Relaxed point defects in InP (F-43m)

Each is one defect in a periodic cell, named by the atoms that it adds and removes. Nearby atoms may have rearranged, and its site needn't be the most stable one. Unless it was free, the lattice is the bulk crystal's, which may come from another functional.

Cr in place of one In atom (CrIn26P27, charge +3, atomic moments summing to 2 μB), loosely relaxed in r2SCAN+rVV10:
54
Lattice="-8.8286 0 8.8286 0 8.8286 8.8286 -8.8286 8.8286 0" pbc="T T T"
In -2.917 2.935 0.031
In -5.893 5.906 0.017
In -2.937 0.015 2.933
In -0.027 2.934 2.922
In -8.815 5.907 2.931
In -5.88 2.967 2.951
P -4.412 4.424 4.416
P -7.363 7.357 4.415
P -10.306 10.291 4.417
In -5.893 0.015 5.893
In -8.802 2.934 5.911
In -2.948 2.961 5.878
In -11.771 5.89 5.885
In -5.885 5.908 5.881
In -0.018 5.904 5.895
In -8.837 8.853 5.888
P -13.237 10.292 7.35
P -7.358 4.426 7.358
P -10.303 7.341 7.354
P -4.419 7.358 7.362
P -7.359 10.281 7.361
P -10.298 13.225 7.358
In -5.908 2.934 8.797
In -8.828 5.914 8.829
In -2.938 5.902 8.807
In -11.767 8.853 8.818
In -5.889 8.853 8.839
In -8.829 11.786 8.828
Cr -8.822 17.61 8.836
P -16.322 10.182 10.159
P -10.201 16.288 10.19
P -10.297 4.427 10.302
P -7.352 7.343 10.306
P -13.238 7.357 10.296
P -10.296 10.281 10.299
P -4.42 10.295 10.309
P -13.246 13.221 10.292
P -7.359 13.226 10.299
In -14.738 8.847 11.745
In -11.774 5.908 11.775
In -5.887 5.887 11.772
In -8.819 8.852 11.77
In -11.768 11.788 11.768
P -10.293 7.358 13.242
P -13.24 10.288 13.245
P -7.35 10.293 13.241
P -16.192 13.221 13.241
P -10.292 13.219 13.248
P -13.243 16.172 13.243
In -11.743 8.843 14.743
In -14.717 11.787 14.717
P -13.237 13.219 16.195
P -10.155 10.172 16.335
P -16.289 16.289 16.291

Cr in place of one In atom (CrIn26P27, charge +1, atomic moments summing to 2 μB), loosely relaxed in r2SCAN+rVV10:
54
Lattice="-8.8286 0 8.8286 0 8.8286 8.8286 -8.8286 8.8286 0" pbc="T T T"
In -2.92 2.927 0.034
In -5.889 5.901 0.021
In -2.94 0.034 2.939
In -0.027 2.931 2.922
In -5.886 2.96 2.945
In -8.814 5.901 2.939
In -2.951 5.896 2.952
P -4.414 4.414 4.415
P -7.359 7.366 4.418
P -10.295 10.296 4.425
In -5.887 0.034 5.888
In -8.8 2.926 5.91
In -2.943 2.96 5.882
In -11.764 5.887 5.893
In -5.88 5.895 5.874
In -0.018 5.903 5.89
In -8.827 8.831 5.898
In -2.921 8.829 5.909
In -5.888 11.775 5.891
P -7.358 4.429 7.358
P -10.299 7.356 7.359
P -4.424 7.365 7.358
P -13.229 10.296 7.36
P -7.357 10.301 7.357
P -10.292 13.239 7.363
In -5.907 2.931 8.795
In -8.829 5.901 8.828
In -2.941 5.902 8.804
In -11.757 8.832 8.83
In -5.9 8.832 8.827
In -8.828 11.764 8.828
Cr -8.824 17.598 8.833
P -16.33 10.178 10.152
P -10.208 16.294 10.201
P -10.297 4.429 10.302
P -13.234 7.365 10.299
P -7.358 7.357 10.301
P -10.299 10.302 10.301
P -4.427 10.295 10.3
P -13.249 13.232 10.295
P -7.363 13.239 10.295
In -14.734 8.831 11.75
In -5.892 5.889 11.763
In -8.831 8.832 11.759
In -11.769 11.774 11.768
P -10.297 7.365 13.239
P -13.242 10.306 13.246
P -7.359 10.295 13.233
P -16.186 13.234 13.238
P -13.241 16.176 13.244
P -10.296 13.231 13.252
P -13.232 13.231 16.192
P -10.151 10.17 16.34
P -16.277 16.295 16.282

Cr in place of one In atom (CrIn26P27, charge -1, atomic moments summing to 3.2 μB), loosely relaxed in r2SCAN+rVV10:
54
Lattice="-8.8286 0 8.8286 0 8.8286 8.8286 -8.8286 8.8286 0" pbc="T T T"
Cr -8.816 8.806 0.013
P -4.415 4.41 4.414
P -7.353 7.356 4.401
P -10.288 10.301 4.402
In -2.953 2.929 5.88
In -5.884 5.9 5.883
In -8.823 8.829 5.876
In -8.818 14.725 5.905
P -10.306 13.223 7.35
P -7.355 4.419 7.355
P -10.302 7.364 7.358
P -4.397 7.356 7.353
P -13.262 10.299 7.368
P -7.35 10.297 7.354
In -8.829 5.89 8.829
In -11.786 8.83 8.834
In -5.871 8.829 8.823
In -8.828 11.771 8.828
In -11.742 14.73 8.839
In -14.753 11.764 8.863
P -16.275 10.235 10.222
P -10.188 16.223 10.194
P -10.302 4.42 10.303
P -13.262 7.358 10.303
P -7.354 7.363 10.3
P -10.305 10.298 10.304
P -4.395 10.3 10.29
P -13.243 13.248 10.299
P -7.351 13.226 10.306
In -14.753 8.881 11.737
In -17.624 11.77 11.742
In -11.71 17.645 11.714
In -11.778 5.901 11.77
In -8.834 8.829 11.781
In -11.783 11.779 11.781
In -5.88 11.759 11.774
In -14.705 14.725 11.777
In -8.843 14.726 11.75
P -13.238 10.289 13.247
P -16.179 13.248 13.243
P -10.302 13.246 13.248
P -13.244 16.219 13.242
P -10.304 7.354 13.254
P -7.368 10.302 13.256
In -14.7 11.778 14.707
In -11.781 14.725 14.707
In -11.727 8.879 14.753
In -8.865 11.762 14.75
In -14.778 17.644 14.77
P -13.236 13.246 16.19
P -10.198 10.218 16.279
P -16.301 16.222 16.288
In -11.728 11.757 17.62
In -14.744 14.731 17.64

Cr in place of one In atom (CrIn26P27, charge -3, atomic moments summing to 3.1 μB), loosely relaxed in r2SCAN+rVV10:
54
Lattice="-8.8286 0 8.8286 0 8.8286 8.8286 -8.8286 8.8286 0" pbc="T T T"
P -4.414 4.415 4.407
P -7.349 7.351 4.379
P -10.291 10.31 4.404
In -2.94 2.95 5.886
In -5.897 5.896 5.882
In -8.812 8.826 5.865
P -4.389 7.343 7.344
P -7.358 4.397 7.354
P -10.3 7.367 7.352
P -13.248 10.309 7.367
P -7.354 10.299 7.351
P -10.297 13.249 7.357
In -8.833 5.883 8.824
In -11.786 8.825 8.845
In -5.868 8.825 8.813
Cr -0.031 8.837 8.849
In -8.821 11.774 8.834
In -14.752 11.752 8.882
In -11.738 14.744 8.869
P -16.245 10.254 10.24
P -10.303 4.396 10.296
P -13.275 7.353 10.306
P -7.354 7.357 10.299
P -10.299 10.297 10.304
P -4.4 10.299 10.289
P -13.238 13.239 10.299
P -7.348 13.249 10.3
P -10.264 16.224 10.261
In -14.75 8.896 11.734
In -17.604 11.752 11.731
In -8.864 14.74 11.73
In -11.74 17.628 11.742
In -11.768 5.9 11.758
In -8.838 8.824 11.79
In -11.771 11.773 11.795
In -5.889 11.764 11.763
In -14.708 14.707 11.779
P -13.24 10.286 13.243
P -16.192 13.243 13.25
P -10.282 13.244 13.243
P -13.242 16.188 13.25
P -10.306 7.342 13.27
P -7.358 10.296 13.255
In -8.88 11.739 14.748
In -14.692 11.775 14.707
In -11.767 14.698 14.713
In -11.731 8.889 14.751
In -17.607 14.755 14.761
In -14.746 17.624 14.759
P -10.243 10.248 16.243
P -13.247 13.25 16.196
P -16.247 16.253 16.25
In -11.738 11.746 17.595
In -14.757 14.752 17.612

Cr in place of one In atom (CrIn26P27, charge -2, atomic moments summing to 3.7 μB), loosely relaxed in r2SCAN+rVV10:
54
Lattice="-8.8286 0 8.8286 0 8.8286 8.8286 -8.8286 8.8286 0" pbc="T T T"
In -5.893 2.96 2.934
P -4.415 4.427 4.415
P -7.363 7.362 4.394
P -10.308 10.306 4.404
In -2.936 2.96 5.89
In -5.891 5.916 5.886
In -8.831 8.835 5.87
P -13.251 10.307 7.347
P -7.349 4.41 7.35
P -10.302 7.354 7.355
P -4.396 7.359 7.363
P -7.354 10.301 7.356
P -10.296 13.264 7.36
In -8.83 5.874 8.828
In -11.787 8.835 8.825
In -5.87 8.834 8.831
In -8.829 11.789 8.829
Cr -8.823 17.597 8.838
In -14.76 11.733 8.868
In -11.739 14.751 8.882
P -16.291 10.217 10.192
P -10.245 16.259 10.242
P -10.306 4.41 10.309
P -13.262 7.362 10.295
P -7.356 7.354 10.302
P -10.302 10.301 10.304
P -4.405 10.305 10.31
P -13.251 13.23 10.291
P -7.36 13.265 10.297
In -14.768 8.897 11.717
In -17.614 11.733 11.725
In -8.885 14.753 11.737
In -11.746 17.619 11.746
In -11.771 5.915 11.767
In -8.827 8.835 11.787
In -11.787 11.781 11.79
In -14.71 14.699 11.776
P -13.239 10.277 13.246
P -16.194 13.231 13.235
P -13.242 16.177 13.244
P -10.294 7.359 13.263
P -7.347 10.306 13.252
P -10.286 13.228 13.256
In -14.696 11.781 14.699
In -11.776 14.696 14.709
In -17.602 14.753 14.748
In -14.739 17.62 14.739
In -11.715 8.894 14.771
In -8.871 11.727 14.764
P -13.23 13.228 16.199
P -16.242 16.263 16.243
P -10.185 10.205 16.302
In -11.721 11.728 17.615
In -14.748 14.753 17.601

Cr in place of one In atom (CrIn26P27, atomic moments summing to 2.6 μB), loosely relaxed in r2SCAN+rVV10:
54
Lattice="-8.8286 0 8.8286 0 8.8286 8.8286 -8.8286 8.8286 0" pbc="T T T"
In -2.918 0.018 2.919
In -5.887 2.955 2.939
In -8.829 5.93 2.927
In -2.934 5.866 2.936
In -8.816 11.732 2.924
In -5.871 8.831 2.96
P -4.412 4.407 4.417
P -7.346 7.352 4.431
P -10.295 10.294 4.427
In -5.912 0.019 5.909
In -2.939 2.955 5.89
In -11.772 5.89 5.886
In -5.891 5.867 5.895
In -8.822 8.827 5.896
P -4.425 7.357 7.348
P -7.366 4.383 7.364
P -10.295 7.35 7.363
P -13.232 10.294 7.362
P -7.358 10.305 7.362
P -10.295 13.253 7.36
Cr -8.833 0.046 8.829
In -14.734 5.93 8.831
In -8.828 5.877 8.828
In -2.92 5.934 8.824
In -11.763 8.828 8.835
In -5.893 8.828 8.824
In -14.739 11.73 8.838
In -2.924 11.735 8.81
In -8.827 11.785 8.831
P -16.245 10.144 10.244
P -10.186 16.302 10.196
P -10.29 4.383 10.292
P -13.227 7.353 10.312
P -7.36 7.35 10.296
P -10.297 10.305 10.299
P -4.421 10.295 10.295
P -13.243 13.246 10.288
P -7.357 13.254 10.302
In -5.885 5.887 11.77
In -8.832 8.828 11.763
In -11.769 11.786 11.766
P -10.308 7.355 13.231
P -13.243 10.323 13.242
P -7.361 10.297 13.233
P -16.193 13.247 13.245
P -10.295 13.25 13.241
P -13.243 16.194 13.243
In -8.829 5.935 14.736
In -11.783 8.839 14.699
In -8.848 11.738 14.727
In -14.717 11.786 14.719
P -10.241 10.161 16.238
P -13.244 13.249 16.194
P -16.291 16.305 16.302

Cu in place of one In atom (CuIn26P27, charge -2), loosely relaxed in r2SCAN+rVV10:
54
Lattice="-8.8286 0 8.8286 0 8.8286 8.8286 -8.8286 8.8286 0" pbc="T T T"
P -4.415 4.425 4.414
P -7.363 7.36 4.391
P -10.306 10.303 4.405
In -2.935 2.959 5.891
In -5.892 5.911 5.886
In -8.83 8.831 5.87
P -7.351 4.405 7.351
P -10.301 7.35 7.355
P -4.396 7.358 7.363
P -13.25 10.304 7.35
P -7.355 10.299 7.355
P -10.295 13.266 7.361
In -8.828 5.872 8.828
In -11.785 8.832 8.826
In -5.873 8.831 8.829
In -8.829 11.788 8.827
Cu -8.82 17.63 8.837
In -14.775 11.714 8.875
In -11.718 14.773 8.891
P -16.342 10.163 10.142
P -10.179 16.326 10.176
P -10.305 4.407 10.307
P -13.263 7.36 10.294
P -7.355 7.351 10.303
P -10.3 10.299 10.302
P -4.407 10.304 10.307
P -13.246 13.231 10.285
P -7.362 13.266 10.295
In -14.783 8.9 11.701
In -17.61 11.715 11.709
In -8.896 14.774 11.716
In -11.724 17.614 11.722
In -11.77 5.912 11.768
In -8.827 8.833 11.786
In -11.786 11.778 11.789
In -5.896 11.788 11.763
In -14.707 14.698 11.778
P -13.24 10.266 13.246
P -16.201 13.232 13.238
P -13.241 16.186 13.243
P -10.294 7.359 13.264
P -7.35 10.304 13.254
P -10.28 13.228 13.252
In -14.697 11.779 14.698
In -11.779 14.696 14.706
In -11.699 8.898 14.789
In -8.879 11.708 14.782
In -17.593 14.775 14.769
In -14.762 17.613 14.762
P -13.234 13.228 16.206
P -16.307 16.327 16.309
P -10.133 10.149 16.357
In -11.706 11.71 17.611
In -14.768 14.774 17.591

Cu in place of one In atom (CuIn26P27), loosely relaxed in r2SCAN+rVV10:
54
Lattice="-8.8286 0 8.8286 0 8.8286 8.8286 -8.8286 8.8286 0" pbc="T T T"
Cu -8.817 8.827 0.01
In -2.874 0.005 2.877
In -5.884 2.944 2.943
P -4.416 4.401 4.413
P -7.354 7.352 4.4
P -10.284 10.295 4.401
In -5.956 0.005 5.95
In -2.948 2.943 5.881
In -11.779 5.898 5.88
In -5.884 5.905 5.881
In -8.819 8.829 5.879
P -7.357 4.405 7.355
P -10.3 7.357 7.357
P -4.4 7.352 7.353
P -13.259 10.294 7.371
P -7.348 10.296 7.351
P -10.303 13.224 7.353
In -8.829 5.889 8.828
In -11.78 8.829 8.836
In -5.878 8.828 8.82
In -8.829 11.771 8.828
In -11.724 14.758 8.845
In -14.771 11.75 8.872
P -16.331 10.155 10.159
P -10.149 16.275 10.154
P -10.3 4.406 10.303
P -13.259 7.354 10.303
P -7.357 7.357 10.301
P -10.308 10.297 10.307
P -4.399 10.293 10.286
P -13.243 13.245 10.295
P -7.355 13.227 10.302
In -14.769 8.892 11.719
In -17.609 11.753 11.719
In -8.851 14.753 11.73
In -11.778 5.905 11.772
In -5.878 5.902 11.777
In -8.839 8.83 11.778
In -11.786 11.782 11.785
P -13.238 10.272 13.247
P -16.185 13.245 13.243
P -10.296 13.243 13.247
P -13.241 16.213 13.244
P -10.304 7.35 13.255
P -7.372 10.296 13.256
In -14.697 11.782 14.703
In -11.71 8.89 14.772
In -8.878 11.745 14.772
In -17.638 14.755 14.755
P -13.237 13.243 16.195
P -10.142 10.142 16.341
P -16.337 16.276 16.331
In -11.71 11.744 17.613
In -14.762 14.757 17.636

Cu in place of one In atom (CuIn26P27, charge -1, atomic moments summing to 0.6 μB), loosely relaxed in r2SCAN+rVV10:
54
Lattice="-8.8286 0 8.8286 0 8.8286 8.8286 -8.8286 8.8286 0" pbc="T T T"
Cu -8.82 8.825 0.005
In -5.89 2.952 2.94
P -4.422 4.422 4.409
P -7.364 7.363 4.392
P -10.297 10.306 4.4
In -2.952 2.953 5.878
In -5.893 5.915 5.879
In -8.829 8.834 5.871
P -7.359 4.416 7.35
P -10.305 7.361 7.353
P -4.401 7.359 7.352
P -13.259 10.305 7.361
P -7.357 10.301 7.351
P -10.306 13.24 7.352
In -8.833 5.888 8.825
In -11.787 8.834 8.828
In -5.879 8.832 8.819
In -8.833 11.778 8.826
In -5.95 2.915 8.866
In -11.73 14.761 8.855
P -16.339 10.171 10.15
P -10.165 16.292 10.157
P -10.308 4.416 10.299
P -13.267 7.364 10.295
P -7.359 7.361 10.299
P -10.308 10.3 10.302
P -4.407 10.303 10.29
P -13.248 13.243 10.29
P -7.361 13.243 10.297
In -2.885 8.823 11.706
In -14.782 8.898 11.707
In -17.619 11.745 11.71
In -8.868 14.76 11.722
In -11.781 5.915 11.765
In -5.883 5.891 11.775
In -8.838 8.832 11.78
In -11.788 11.781 11.785
P -13.243 10.274 13.242
P -16.195 13.242 13.239
P -10.292 13.243 13.246
P -13.246 16.21 13.241
P -10.306 7.359 13.257
P -7.368 10.304 13.251
In -14.701 11.78 14.698
In -11.783 14.717 14.706
In -5.954 8.823 14.772
In -11.709 8.896 14.776
In -8.877 11.737 14.773
In -17.631 14.759 14.754
P -13.242 13.242 16.196
P -10.145 10.157 16.339
P -16.332 16.291 16.319
In -11.713 11.735 17.61
In -14.767 14.761 17.62

Sn in place of one P atom (In27P26Sn, charge -1), loosely relaxed in r2SCAN+rVV10:
54
Lattice="-8.8286 0 8.8286 0 8.8286 8.8286 -8.8286 8.8286 0" pbc="T T T"
In -5.881 2.95 2.944
In -8.831 5.895 2.947
In -11.765 8.827 2.946
In -0.078 3.018 3.023
In -5.825 8.765 2.998
P -4.41 4.422 4.414
P -7.355 7.333 4.438
P -10.332 10.295 4.449
In -8.823 2.944 5.903
In -2.94 2.954 5.882
In -5.889 5.898 5.88
In -14.71 8.827 5.89
In -8.829 8.827 5.879
P -7.344 4.444 7.328
P -13.202 10.295 7.318
P -10.292 7.346 7.36
P -4.409 7.358 7.352
P -7.356 10.298 7.354
P -10.298 13.247 7.355
In -5.796 3.02 8.745
In -11.753 2.944 8.83
In -14.708 5.895 8.823
In -8.823 5.874 8.831
In -2.937 5.898 8.828
In -11.774 8.827 8.823
In -5.881 8.831 8.824
In -0.059 8.761 8.769
In -8.829 11.778 8.826
P -10.327 4.445 10.308
P -13.214 7.331 10.298
P -7.354 7.354 10.3
Sn -16.181 10.33 10.296
P -10.301 10.299 10.299
P -4.409 10.298 10.302
P -7.354 13.245 10.3
P -13.206 13.277 10.293
P -10.325 16.157 10.302
In -11.772 5.898 11.765
In -8.831 8.831 11.773
In -11.785 11.774 11.771
In -14.715 14.704 11.768
P -10.302 7.359 13.247
P -7.353 10.298 13.245
P -10.294 13.229 13.244
P -13.243 16.175 13.242
P -13.221 10.29 13.262
P -16.19 13.275 13.274
In -8.824 5.897 14.716
In -11.771 8.848 14.712
In -14.713 11.773 14.698
In -11.768 14.708 14.714
P -10.317 10.289 16.166
P -13.24 13.229 16.188
P -16.183 16.159 16.159

Sn in place of one P atom (In27P26Sn, charge +1), loosely relaxed in r2SCAN+rVV10:
54
Lattice="-8.8286 0 8.8286 0 8.8286 8.8286 -8.8286 8.8286 0" pbc="T T T"
In -2.955 5.885 2.96
In -5.79 8.735 3.047
P -4.413 4.372 4.41
P -7.356 7.304 4.44
P -10.257 10.292 4.377
In -11.768 5.886 5.884
In -5.861 5.885 5.869
In -0.024 5.886 5.896
In -8.797 8.83 5.882
In -2.942 8.816 5.882
In -11.771 11.767 5.885
In -5.863 11.751 5.896
P -7.404 4.466 7.306
P -10.32 7.394 7.337
P -4.41 7.334 7.355
P -13.282 10.294 7.397
P -7.343 10.29 7.36
P -10.296 13.201 7.359
In -5.806 3.208 8.742
In -0.091 8.736 8.722
In -8.845 5.944 8.81
In -2.928 5.885 8.804
In -5.877 8.821 8.824
In -8.816 11.756 8.837
In -2.944 11.75 8.809
In -5.883 14.701 8.828
In -11.777 8.833 8.857
P -10.339 4.457 10.254
P -13.218 7.309 10.299
P -7.354 7.357 10.3
Sn -16.181 10.265 10.3
P -10.296 10.292 10.309
P -4.411 10.292 10.29
P -7.354 13.228 10.297
P -10.32 16.134 10.298
P -13.196 13.29 10.351
In -2.933 8.833 11.74
In -5.865 5.949 11.791
In -8.831 8.823 11.774
In -11.762 11.752 11.789
In -5.894 11.756 11.759
In -8.823 14.7 11.767
In -8.903 3.204 11.863
P -10.299 7.335 13.24
P -7.364 10.292 13.241
P -10.301 13.239 13.246
P -13.207 10.281 13.276
P -16.129 13.292 13.295
P -13.216 16.225 13.266
In -5.914 8.833 14.718
In -8.844 11.753 14.704
P -10.33 10.278 16.148
P -13.232 13.237 16.184
P -16.183 16.129 16.157

Sn in place of one P atom (In27P26Sn, atomic moments summing to 0.6 μB), loosely relaxed in r2SCAN+rVV10:
54
Lattice="-8.8286 0 8.8286 0 8.8286 8.8286 -8.8286 8.8286 0" pbc="T T T"
In -8.828 5.884 2.944
In -2.949 5.893 2.949
In -5.805 8.745 3.027
P -4.412 4.4 4.412
P -7.357 7.319 4.441
P -10.296 10.292 4.415
In -2.942 2.951 5.883
In -5.875 5.893 5.876
In -0.01 5.893 5.891
In -8.813 8.827 5.885
P -7.378 4.454 7.314
P -10.305 7.366 7.349
P -4.41 7.348 7.354
P -13.239 10.291 7.357
P -7.352 10.296 7.359
P -10.298 13.227 7.356
In -5.795 3.124 8.737
In -0.078 8.743 8.74
In -14.71 5.884 8.825
In -8.832 5.908 8.822
In -2.933 5.894 8.816
In -11.77 8.826 8.842
In -5.88 8.826 8.824
In -8.823 11.771 8.832
In -2.938 11.758 8.819
P -10.337 4.452 10.277
P -13.216 7.321 10.298
P -7.354 7.356 10.3
Sn -16.183 10.292 10.297
P -10.296 10.295 10.302
P -4.413 10.295 10.297
P -7.353 13.239 10.299
P -13.198 13.282 10.325
P -10.322 16.148 10.3
In -5.877 5.911 11.778
In -8.831 8.826 11.774
In -2.939 8.828 11.756
In -11.769 11.76 11.781
In -5.888 11.769 11.766
In -8.909 3.122 11.86
P -10.301 7.348 13.244
P -7.356 10.294 13.241
P -10.296 13.235 13.245
P -13.213 10.287 13.27
P -16.157 13.284 13.287
P -13.228 16.196 13.252
In -11.771 8.831 14.712
In -5.896 8.826 14.713
In -14.702 11.76 14.714
In -8.835 11.758 14.715
In -11.768 14.708 14.715
P -10.325 10.285 16.157
P -13.238 13.233 16.187
P -16.18 16.145 16.156

Sn in place of one P atom (In27P26Sn, charge +2, atomic moments summing to 0.6 μB), relaxed in r2SCAN+rVV10:
54
Lattice="-8.8286 0 8.8286 0 8.8286 8.8286 -8.8286 8.8286 0" pbc="T T T"
In -5.894 5.904 0.018
In -8.804 5.903 2.932
In -2.957 5.885 2.962
In -0.17 3.16 3.102
In -5.727 8.783 3.111
P -4.415 4.378 4.41
P -7.344 7.336 4.438
P -10.299 10.247 4.418
In -2.94 2.957 5.886
In -11.769 5.897 5.884
In -5.863 5.884 5.872
In -0.017 5.882 5.899
In -8.795 8.824 5.913
In -2.941 8.775 5.884
In -5.864 11.761 5.928
P -7.399 4.431 7.312
P -4.415 7.327 7.368
P -10.304 7.364 7.353
P -13.237 10.248 7.354
P -7.342 10.29 7.372
P -10.288 13.205 7.366
In -0.167 8.787 8.646
In -5.73 3.161 8.65
In -8.831 5.916 8.822
In -5.884 8.817 8.832
In -8.808 11.763 8.846
In -2.984 11.767 8.808
In -11.751 14.712 8.809
In -11.744 8.827 8.86
P -10.337 4.429 10.255
P -13.221 7.341 10.31
P -7.355 7.342 10.299
Sn -16.177 10.251 10.304
P -10.283 10.292 10.311
P -4.423 10.294 10.29
P -13.206 13.246 10.34
P -7.351 13.244 10.301
P -10.308 16.171 10.297
In -2.969 8.827 11.742
In -5.883 5.911 11.771
In -8.823 8.818 11.769
In -11.728 11.76 11.79
In -5.897 11.765 11.758
P -10.288 7.327 13.237
P -7.364 10.293 13.23
P -10.291 13.274 13.231
P -13.236 16.186 13.243
P -13.167 10.321 13.317
P -16.142 13.249 13.279
In -5.91 8.825 14.682
In -8.844 11.768 14.667
P -10.373 10.329 16.107
P -13.249 13.275 16.191
P -16.185 16.167 16.168

Na in place of one In atom (In26NaP27, charge -2), relaxed in r2SCAN+rVV10:
54
Lattice="-8.8286 0 8.8286 0 8.8286 8.8286 -8.8286 8.8286 0" pbc="T T T"
P -4.413 4.421 4.414
P -7.358 7.36 4.397
P -10.306 10.307 4.403
In -5.891 5.908 5.886
In -8.831 8.835 5.869
In -11.765 11.78 5.891
P -7.348 4.41 7.349
P -13.253 10.307 7.35
P -10.302 7.352 7.354
P -4.401 7.355 7.359
P -7.352 10.302 7.355
P -10.301 13.26 7.357
In -8.829 5.871 8.828
In -11.787 8.835 8.825
In -5.869 8.834 8.832
In -8.829 11.792 8.827
Na -8.82 17.596 8.841
In -14.741 11.755 8.869
In -11.763 14.732 8.879
P -10.309 4.41 10.31
P -13.257 7.36 10.299
P -7.354 7.351 10.303
P -16.186 10.322 10.301
P -10.301 10.302 10.303
P -4.404 10.307 10.309
P -13.25 13.231 10.289
P -7.355 13.261 10.299
P -10.347 16.156 10.342
In -14.742 8.893 11.741
In -17.614 11.758 11.747
In -11.769 5.911 11.768
In -8.826 8.834 11.788
In -11.785 11.784 11.785
In -5.894 11.78 11.764
In -14.707 14.701 11.78
In -8.879 14.735 11.756
In -11.763 17.619 11.763
P -13.238 10.282 13.246
P -16.196 13.234 13.241
P -10.285 13.23 13.25
P -13.242 16.185 13.244
P -10.299 7.359 13.26
P -7.35 10.306 13.253
In -11.741 8.89 14.749
In -14.699 11.783 14.701
In -8.874 11.751 14.743
In -17.608 14.736 14.728
In -11.778 14.7 14.704
In -14.723 17.62 14.721
P -16.142 16.161 16.142
P -10.29 10.308 16.197
P -13.232 13.231 16.199
In -11.743 11.751 17.614
In -14.724 14.736 17.603

Na in place of one In atom (In26NaP27, atomic moments summing to 1 μB), loosely relaxed in r2SCAN+rVV10:
54
Lattice="-8.8286 0 8.8286 0 8.8286 8.8286 -8.8286 8.8286 0" pbc="T T T"
In -5.885 2.98 2.946
In -2.982 0.057 2.973
In -8.812 5.865 3.014
P -4.417 4.453 4.411
P -7.352 7.396 4.413
P -10.305 10.33 4.417
In -5.857 0.058 5.848
In -2.95 2.985 5.877
In -11.761 5.889 5.897
In -5.889 5.93 5.88
In -8.836 8.857 5.883
In -8.851 2.909 5.955
P -7.358 4.445 7.344
P -4.42 7.397 7.346
P -10.302 7.379 7.355
P -13.239 10.33 7.351
P -7.36 10.323 7.358
P -10.301 13.268 7.354
In -11.703 2.908 8.81
In -5.941 2.936 8.82
In -14.644 5.866 8.848
In -8.833 5.903 8.824
In -3.01 5.877 8.798
In -11.774 8.858 8.821
In -5.888 8.855 8.832
In -8.83 11.801 8.827
Na -8.789 17.26 8.869
P -10.311 4.444 10.3
P -13.242 7.396 10.306
P -7.361 7.374 10.295
P -16.225 10.294 10.257
P -10.299 10.323 10.298
P -4.421 10.332 10.298
P -13.277 13.216 10.3
P -7.357 13.268 10.301
P -10.497 16.003 10.498
In -8.832 2.934 11.715
In -14.74 8.915 11.745
In -11.774 5.93 11.769
In -5.901 5.895 11.756
In -8.825 8.854 11.769
In -11.776 11.788 11.777
P -10.31 7.397 13.239
P -7.361 10.331 13.238
P -16.185 13.216 13.209
P -13.244 16.166 13.244
P -13.233 10.306 13.252
P -10.297 13.207 13.285
In -8.854 5.876 14.645
In -14.708 11.787 14.709
In -11.721 8.92 14.765
P -15.989 16.004 15.99
P -13.201 13.206 16.19
P -10.207 10.237 16.28

Na in place of one In atom (In26NaP27, charge -1, atomic moments summing to 0.5 μB), relaxed in r2SCAN+rVV10:
54
Lattice="-8.8286 0 8.8286 0 8.8286 8.8286 -8.8286 8.8286 0" pbc="T T T"
In -5.896 2.995 2.933
In -2.963 0.073 2.952
In -8.854 5.881 2.998
P -4.417 4.452 4.41
P -7.359 7.387 4.405
P -10.298 10.345 4.413
In -5.877 0.065 5.872
In -2.941 2.995 5.886
In -11.773 5.903 5.883
In -5.895 5.928 5.885
In -8.837 8.857 5.874
P -7.353 4.429 7.351
P -10.3 7.378 7.357
P -4.415 7.388 7.35
P -13.239 10.343 7.358
P -7.362 10.33 7.351
P -10.298 13.291 7.355
In -14.663 5.885 8.803
In -8.831 5.893 8.825
In -3.004 5.884 8.84
In -11.781 8.856 8.823
In -5.885 8.858 8.825
In -8.834 11.811 8.823
Na -8.835 17.281 8.848
In -5.957 2.914 8.868
P -16.267 10.238 10.217
P -10.306 4.429 10.301
P -13.25 7.386 10.299
P -7.36 7.379 10.294
P -10.302 10.328 10.297
P -4.424 10.345 10.29
P -13.288 13.214 10.297
P -7.365 13.291 10.293
P -10.481 16.049 10.472
In -8.785 2.918 11.697
In -14.759 8.922 11.726
In -11.768 5.929 11.762
In -5.889 5.904 11.766
In -8.827 8.856 11.773
In -11.787 11.795 11.783
P -10.302 7.387 13.243
P -13.242 10.293 13.242
P -7.36 10.341 13.235
P -16.186 13.217 13.197
P -13.245 16.204 13.24
P -10.299 13.211 13.289
In -8.806 5.889 14.656
In -14.701 11.795 14.695
In -11.726 8.925 14.756
In -8.872 11.739 14.784
P -16.028 16.064 16.024
P -13.2 13.215 16.184
P -10.213 10.229 16.273
In -11.702 11.742 17.607
